Relaxed structures: Pm-3m TiRu(111) on P-3m1 AgScSe2(0001)

3 cells of TiRu(111) on 4 of AgScSe2(0001), with [11-2] along [11-20]; the film is strained by +3.5% and +3.5% in the plane and −2.7% along its normal. The learned potential PET-MAD placed the film on the substrate, for up to three pairs of terminations. DFT then relaxed up to 6 Å on each side of the interface, with the rest of the substrate held and the rest of the film rigid, and the same atoms of each slab alone.

The interface (16 Ag, 21 Ru, 16 Sc, 32 Se and 21 Ti atoms), relaxed in r2SCAN+rVV10:
106
Lattice="-7.7702 0 0 3.8851 -6.7291 0 0 0 50.4" pbc="T T F"
Ag 1.921 -3.366 6.611
Ag -0.022 -0.001 6.611
Se -3.848 -4.459 7.939
Se -0.033 -4.499 7.942
Se -5.79 -1.094 7.939
Se -1.976 -1.135 7.942
Sc 0.041 -6.698 9.443
Sc -1.901 -3.333 9.443
Sc 1.905 -3.381 9.535
Sc -0.037 -0.017 9.535
Se -1.936 -5.601 10.974
Se 1.942 -5.605 11.045
Se -3.878 -2.237 10.974
Se 0 -2.241 11.045
Ag -1.942 -3.365 12.774
Ag 1.942 -3.365 12.774
Ag -3.885 0 12.774
Ag 0 0 12.774
Se -3.885 -4.486 14.531
Se 0 -4.486 14.531
Se -5.828 -1.121 14.531
Se -1.942 -1.121 14.531
Sc -1.942 -3.365 16.069
Sc 1.942 -3.365 16.069
Sc -3.885 0 16.069
Sc 0 0 16.069
Se -1.942 -5.608 17.607
Se 1.942 -5.608 17.607
Se -3.885 -2.243 17.607
Se 0 -2.243 17.607
Ag -1.942 -3.365 19.365
Ag 1.942 -3.365 19.365
Ag -3.885 0 19.365
Ag 0 0 19.365
Se -3.885 -4.486 21.122
Se 0 -4.486 21.122
Se -5.828 -1.121 21.122
Se -1.942 -1.121 21.122
Sc -1.942 -3.365 22.66
Sc 1.942 -3.365 22.66
Sc -3.885 0 22.66
Sc 0 0 22.66
Se -1.942 -5.608 24.198
Se 1.942 -5.608 24.198
Se -3.885 -2.243 24.198
Se 0 -2.243 24.198
Ag -1.942 -3.365 25.956
Ag 1.942 -3.365 25.956
Ag -3.885 0 25.956
Ag 0 0 25.956
Se -3.952 -4.516 27.698
Se 0.058 -4.526 27.693
Se -1.935 -1.049 27.695
Se -5.828 -1.12 27.797
Sc -1.942 -3.364 28.987
Sc 0.039 -6.725 29.315
Sc 3.863 -6.696 29.32
Sc 1.925 -3.398 29.319
Se -1.946 -5.539 30.656
Se -3.822 -2.268 30.654
Se -0.058 -2.282 30.656
Se 1.944 -5.605 31.396
Ag -5.829 -1.122 31.941
Ag -1.944 -3.365 32.089
Ru -3.484 -5.642 32.911
Ru 0.799 -3.562 32.91
Ru -3.143 -0.891 32.91
Ti -0.596 -5.622 33.613
Ti -4.572 -3.404 33.614
Ti -0.664 -1.069 33.612
Ru 1.942 -5.608 34.621
Ru -5.829 -1.122 34.625
Ru -1.944 -3.365 34.678
Ti -3.23 -5.608 35.364
Ti 0.642 -3.357 35.364
Ti -3.243 -1.13 35.365
Ru -0.651 -5.611 36.247
Ru -4.535 -3.363 36.247
Ru -0.646 -1.123 36.247
Ti 1.941 -5.609 37.073
Ti -1.944 -3.365 37.12
Ti -5.829 -1.123 37.102
Ru -3.24 -5.61 37.958
Ru 0.645 -3.367 37.958
Ru -3.24 -1.124 37.958
Ti -0.649 -5.61 38.818
Ti -4.535 -3.367 38.818
Ti -0.649 -1.124 38.818
Ru 1.942 -5.61 39.691
Ru -1.943 -3.367 39.691
Ru -5.828 -1.124 39.691
Ti -3.24 -5.609 40.57
Ti 0.645 -3.366 40.57
Ti -3.24 -1.123 40.57
Ru -0.649 -5.609 41.413
Ru -4.534 -3.366 41.413
Ru -0.649 -1.123 41.413
Ti 1.94 -5.607 42.328
Ti -1.945 -3.364 42.328
Ti -5.83 -1.121 42.328
Ru -3.24 -5.61 42.98
Ru 0.645 -3.367 42.98
Ru -3.24 -1.124 42.98
Ti -0.65 -5.606 43.795
Ti -4.535 -3.363 43.795
Ti -0.65 -1.12 43.795

The strained slab of Pm-3m TiRu(111) alone (21 Ru and 21 Ti atoms), relaxed in r2SCAN+rVV10:
42
Lattice="-7.7702 0 0 3.8851 -6.7291 0 0 0 24" pbc="T T F"
Ru -3.331 -5.688 6.645
Ru 0.766 -3.4 6.645
Ru -3.26 -0.996 6.644
Ti -0.668 -5.601 7.306
Ti -4.518 -3.358 7.306
Ti -0.649 -1.145 7.307
Ru 1.941 -5.609 8.144
Ru -1.944 -3.365 8.128
Ru -5.829 -1.121 8.129
Ti -3.251 -5.615 8.933
Ti 0.656 -3.373 8.932
Ti -3.24 -1.111 8.932
Ru -0.653 -5.606 9.827
Ru -4.53 -3.362 9.827
Ru -0.649 -1.127 9.827
Ti 1.94 -5.609 10.67
Ti -1.945 -3.366 10.667
Ti -5.829 -1.123 10.668
Ru -3.24 -5.61 11.54
Ru 0.645 -3.367 11.54
Ru -3.24 -1.124 11.54
Ti -0.65 -5.61 12.401
Ti -4.535 -3.367 12.401
Ti -0.65 -1.124 12.401
Ru 1.942 -5.61 13.273
Ru -1.943 -3.367 13.273
Ru -5.828 -1.124 13.273
Ti -3.24 -5.609 14.153
Ti 0.645 -3.366 14.153
Ti -3.24 -1.123 14.153
Ru -0.65 -5.609 14.995
Ru -4.535 -3.366 14.995
Ru -0.65 -1.123 14.995
Ti 1.94 -5.608 15.91
Ti -1.945 -3.364 15.91
Ti -5.83 -1.121 15.91
Ru -3.24 -5.611 16.563
Ru 0.645 -3.368 16.563
Ru -3.24 -1.125 16.563
Ti -0.65 -5.607 17.378
Ti -4.535 -3.364 17.378
Ti -0.65 -1.121 17.378

The interface (16 Ag, 21 Ru, 16 Sc, 32 Se and 21 Ti atoms), relaxed in r2SCAN+rVV10:
106
Lattice="-7.7702 0 0 3.8851 -6.7291 0 0 0 51.2" pbc="T T F"
Ag 1.921 -3.366 6.825
Ag -0.022 -0.001 6.825
Se -3.848 -4.459 8.153
Se -0.033 -4.499 8.156
Se -5.79 -1.094 8.153
Se -1.976 -1.135 8.156
Sc 0.041 -6.698 9.657
Sc 1.905 -3.381 9.749
Sc -1.901 -3.333 9.657
Sc -0.037 -0.017 9.749
Se -1.936 -5.601 11.188
Se -3.878 -2.237 11.188
Se 1.942 -5.605 11.259
Se 0 -2.241 11.259
Ag -1.942 -3.365 12.987
Ag 1.942 -3.365 12.987
Ag -3.885 0 12.987
Ag 0 0 12.987
Se -3.885 -4.486 14.745
Se 0 -4.486 14.745
Se -5.828 -1.121 14.745
Se -1.942 -1.121 14.745
Sc -1.942 -3.365 16.283
Sc 1.942 -3.365 16.283
Sc -3.885 0 16.283
Sc 0 0 16.283
Se -1.942 -5.608 17.82
Se 1.942 -5.608 17.82
Se -3.885 -2.243 17.82
Se 0 -2.243 17.82
Ag -1.942 -3.365 19.578
Ag 1.942 -3.365 19.578
Ag -3.885 0 19.578
Ag 0 0 19.578
Se -3.885 -4.486 21.336
Se 0 -4.486 21.336
Se -5.828 -1.121 21.336
Se -1.942 -1.121 21.336
Sc -1.942 -3.365 22.874
Sc 1.942 -3.365 22.874
Sc -3.885 0 22.874
Sc 0 0 22.874
Se -1.942 -5.608 24.412
Se 1.942 -5.608 24.412
Se -3.885 -2.243 24.412
Se 0 -2.243 24.412
Ag -1.942 -3.365 26.169
Ag 1.942 -3.365 26.169
Ag -3.885 0 26.169
Ag 0 0 26.169
Se -0.005 -4.453 27.916
Se -5.81 -1.129 27.901
Se -1.937 -1.137 27.897
Se -3.897 -4.49 27.955
Sc 0.039 -6.676 29.384
Sc 0.028 -0.075 29.429
Sc -1.961 -3.353 29.49
Sc 1.912 -3.344 29.466
Se -1.941 -5.623 30.921
Se 2.089 -5.615 30.946
Se -3.996 -2.109 30.952
Se -0.046 -2.283 31.061
Ag -3.248 -3.947 32.644
Ag 0.175 -5.967 32.657
Ti -0.626 -3.368 33.505
Ti 2.969 -6.12 33.56
Ti -4.814 -1.641 33.559
Ru -2.156 -6.009 34.415
Ru 1.747 -3.712 34.472
Ru -2.114 -1.48 34.47
Ti 0.486 -1.426 35.227
Ti 0.445 -5.967 35.268
Ti -3.405 -3.73 35.264
Ru 3.039 -5.974 36.062
Ru -0.823 -3.703 36.055
Ru -4.722 -1.495 36.065
Ti -2.129 -5.964 36.907
Ti 1.746 -3.718 36.949
Ti -2.121 -1.486 36.951
Ru 0.456 -5.966 37.796
Ru -3.424 -3.727 37.796
Ru 0.465 -1.472 37.797
Ti 3.052 -5.963 38.643
Ti -0.833 -3.72 38.643
Ti -4.718 -1.477 38.643
Ru -2.128 -5.963 39.503
Ru 1.757 -3.72 39.503
Ru -2.128 -1.477 39.503
Ti 0.46 -5.963 40.399
Ti -3.425 -3.72 40.399
Ti 0.46 -1.477 40.399
Ru 3.053 -5.963 41.223
Ru -0.832 -3.72 41.223
Ru -4.717 -1.477 41.223
Ti -2.132 -5.964 42.141
Ti 1.754 -3.721 42.141
Ti -2.131 -1.478 42.141
Ru 0.462 -5.962 42.899
Ru -3.423 -3.719 42.899
Ru 0.462 -1.476 42.899
Ti 3.05 -5.966 43.769
Ti -0.835 -3.723 43.769
Ti -4.72 -1.48 43.769
Ru -2.127 -5.961 44.392
Ru 1.758 -3.718 44.392
Ru -2.127 -1.474 44.392

The strained slab of Pm-3m TiRu(111) alone (21 Ru and 21 Ti atoms), relaxed in r2SCAN+rVV10:
42
Lattice="-7.7702 0 0 3.8851 -6.7291 0 0 0 24" pbc="T T F"
Ti 3.051 -5.96 6.649
Ti -0.834 -3.717 6.649
Ti -4.719 -1.474 6.649
Ru -2.128 -5.961 7.442
Ru 1.757 -3.718 7.442
Ru -2.128 -1.475 7.442
Ti 0.462 -5.959 8.134
Ti -3.423 -3.716 8.134
Ti 0.462 -1.473 8.134
Ru 3.052 -5.959 9.03
Ru -0.832 -3.715 9.03
Ru -4.718 -1.472 9.03
Ti -2.128 -5.96 9.903
Ti 1.757 -3.716 9.903
Ti -2.128 -1.473 9.903
Ru 0.462 -5.96 10.754
Ru -3.423 -3.717 10.754
Ru 0.462 -1.474 10.754
Ti 3.051 -5.96 11.607
Ti -0.834 -3.717 11.607
Ti -4.719 -1.474 11.607
Ru -2.129 -5.96 12.467
Ru 1.756 -3.717 12.467
Ru -2.129 -1.474 12.467
Ti 0.459 -5.96 13.364
Ti -3.426 -3.717 13.364
Ti 0.459 -1.474 13.364
Ru 3.052 -5.96 14.187
Ru -0.833 -3.717 14.187
Ru -4.718 -1.474 14.187
Ti -2.132 -5.961 15.105
Ti 1.753 -3.718 15.105
Ti -2.132 -1.475 15.105
Ru 0.461 -5.959 15.863
Ru -3.424 -3.716 15.863
Ru 0.461 -1.472 15.863
Ti 3.049 -5.963 16.733
Ti -0.836 -3.72 16.733
Ti -4.721 -1.477 16.733
Ru -2.128 -5.957 17.357
Ru 1.757 -3.715 17.357
Ru -2.128 -1.471 17.357
